Relaxed point defects in K2ZnP2Cd (Pmmn)

Each is one defect in a periodic cell, named by the atoms that it adds and removes. Nearby atoms may have rearranged, and its site needn't be the most stable one. Unless it was free, the lattice is the bulk crystal's, which may come from another functional.

One K vacancy (Cd16K31P32Zn16, charge -1), relaxed in r2SCAN:
95
Lattice="0 0 14.6986 -8.4258 10.0814 7.3493 -8.4258 -10.0814 7.3493" pbc="T T T"
Cd -3.159 -2.538 4.296
P -3.122 2.488 4.388
K -5.271 -5.038 5.536
K -5.249 0.002 5.533
K -0.997 0.018 5.467
K -5.261 5.021 5.549
Zn -7.372 2.501 6.727
Zn -3.15 2.496 6.722
Zn -7.372 -7.54 6.795
P -7.374 -2.5 6.825
P -3.157 -2.502 6.826
P -7.372 7.48 6.809
Zn -5.263 -2.503 7.948
P -5.262 2.497 7.851
K -7.372 -5.002 9.148
K -7.372 -0.005 9.143
K -3.141 -0.007 9.139
K -7.373 5.013 9.132
P -9.486 -2.495 10.283
P -5.259 -2.49 10.283
P -9.503 7.402 10.283
Cd -9.404 -7.579 10.355
Cd -9.488 2.51 10.385
Cd -5.26 2.511 10.385
Cd -7.372 -2.504 11.648
Cd -7.372 7.583 11.556
Cd -11.603 -2.493 11.652
Cd -3.141 -2.491 11.652
P -7.373 2.494 11.748
P -7.372 -7.412 11.799
P -11.59 2.498 11.759
P -3.157 2.5 11.759
K -9.496 -5.036 12.884
K -5.248 -5.036 12.884
K -9.497 0.015 12.902
K -5.249 0.016 12.901
K -9.46 5.039 12.877
K -5.283 5.04 12.876
K -13.757 0.018 13.019
K -0.988 0.018 13.019
Zn -7.373 -7.528 14.111
Zn -7.371 2.514 14.084
Zn -11.583 2.555 14.094
Zn -3.162 2.555 14.094
P -7.374 7.597 14.13
P -11.604 -2.505 14.183
P -7.373 -2.503 14.178
P -3.14 -2.505 14.182
P -9.482 -7.568 15.219
P -9.475 2.527 15.21
P -5.269 2.526 15.211
P -13.675 2.642 15.2
Zn -13.74 -2.529 15.319
Zn -9.493 -2.498 15.289
Zn -5.253 -2.494 15.288
Zn -9.465 7.583 15.276
K -11.576 -5.05 16.475
K -7.372 -5.022 16.493
K -11.706 -0.012 16.495
K -7.372 0.002 16.485
K -3.038 -0.012 16.496
K -7.373 5.049 16.481
K -11.596 5.058 16.5
P -13.667 -2.681 17.633
P -9.48 -2.502 17.624
P -5.264 -2.499 17.624
P -9.475 7.555 17.616
Cd -13.767 2.502 17.705
Cd -9.501 2.501 17.742
Cd -5.245 2.502 17.743
Cd -9.47 -7.584 17.757
Cd -11.585 -2.54 18.995
Cd -7.372 -2.497 18.99
Cd -7.372 7.543 18.994
P -7.372 -7.576 19.132
P -11.622 2.49 19.087
P -7.372 2.505 19.091
K -9.472 -5.038 20.235
K -13.749 0.017 20.166
K -9.497 0.002 20.232
K -9.483 5.021 20.247
Zn -11.594 2.495 21.421
P -11.59 -2.502 21.524
P -9.496 -7.442 22.549
P -9.482 2.496 22.55
Zn -13.709 -2.5 22.624
Zn -9.487 -2.504 22.647
P -13.689 2.513 22.567
Zn -9.431 7.552 22.668
K -11.577 -5.024 23.849
K -15.797 -0.014 23.844
K -11.603 -0.008 23.839
K -11.597 5.033 23.823
P -13.695 -2.526 24.964
Cd -13.703 2.497 25.105

One Cd vacancy (Cd15K32P32Zn16, charge -2), relaxed in r2SCAN:
95
Lattice="0 0 14.6986 -8.4258 10.0814 7.3493 -8.4258 -10.0814 7.3493" pbc="T T T"
Cd -3.129 -2.52 4.309
P -3.154 2.519 4.413
K -1.052 0.009 5.549
K -5.226 5.055 5.538
K -5.265 -5.014 5.593
K -5.266 -0.027 5.594
Zn -3.14 2.543 6.741
Zn -7.372 -7.541 6.767
P -3.119 -2.519 6.82
Zn -7.372 2.499 6.767
P -7.373 7.561 6.831
P -7.372 -2.521 6.863
P -5.257 2.527 7.868
Zn -5.206 -2.52 8.018
K -7.373 5.054 9.132
K -3.172 -0.037 9.152
K -7.373 -4.866 9.298
K -7.375 -0.175 9.297
P -9.394 -2.522 10.303
P -5.355 -2.519 10.305
P -9.469 7.56 10.265
Cd -9.476 -7.543 10.397
Cd -9.476 2.501 10.397
Cd -5.271 2.499 10.397
Cd -11.53 -2.521 11.583
Cd -3.217 -2.52 11.584
Cd -7.372 7.561 11.64
P -7.373 -7.592 11.765
P -11.58 2.522 11.763
P -3.167 2.518 11.763
P -7.373 2.552 11.765
K -9.286 -4.817 12.797
K -5.46 -4.816 12.798
K -9.286 -0.225 12.797
K -5.462 -0.226 12.798
K -13.651 -0.015 12.886
K -1.094 -0.016 12.887
K -9.476 5.032 12.899
K -5.268 5.031 12.899
Zn -7.371 -7.531 14.096
Zn -11.566 2.497 14.091
Zn -7.371 2.489 14.096
Zn -3.176 2.493 14.091
P -11.57 -2.52 14.168
P -7.375 -2.522 14.23
P -3.178 -2.522 14.169
P -7.374 7.561 14.171
P -9.471 -7.546 15.217
P -13.683 2.512 15.217
P -9.471 2.506 15.217
P -5.273 2.505 15.217
Zn -13.667 -2.52 15.27
Zn -9.469 7.562 15.312
Zn -9.418 -2.521 15.354
Zn -5.335 -2.522 15.355
K -11.562 -5.007 16.473
K -7.374 -4.999 16.518
K -15.798 -0.015 16.481
K -11.561 -0.034 16.474
K -7.374 -0.043 16.519
K -3.186 -0.035 16.473
K -11.599 5.078 16.501
K -7.373 5.056 16.5
P -13.703 -2.519 17.613
P -9.469 7.561 17.642
P -9.499 -2.521 17.692
P -5.249 -2.521 17.693
Cd -13.697 2.539 17.746
Cd -9.481 -7.553 17.753
Cd -9.481 2.512 17.752
Cd -5.267 2.51 17.752
Cd -11.618 -2.521 19.008
Cd -7.373 -2.52 19.041
Cd -7.373 7.561 19.003
P -7.373 -7.56 19.123
P -11.592 2.522 19.112
P -7.373 2.519 19.123
K -13.695 0.009 20.249
K -9.52 5.057 20.237
K -9.48 -5.015 20.291
K -9.482 -0.027 20.292
Zn -11.602 2.546 21.44
P -11.627 -2.522 21.52
P -9.487 -7.569 22.566
P -13.699 2.532 22.566
P -9.487 2.527 22.565
Zn -9.506 7.561 22.62
Zn -13.705 -2.521 22.659
Zn -9.542 -2.521 22.716
K -11.612 5.074 23.823
K -11.575 -5.006 23.851
K -15.799 -0.016 23.85
K -11.573 -0.037 23.851
P -13.704 -2.521 24.99
Cd -13.692 2.529 25.102
